Relaxed crystal structures

W3B2 (I41/amd), relaxed in r2SCAN:
{"group": "I4_1/amd", "origin": 1, "cell": {"a": 3.125, "c": 23.503}, "sites": [["W", "4a", 0, 0, 0], ["W", "8e", 0, 0, 0.4279], ["B", "8e", 0, 0, 0.1031]]}
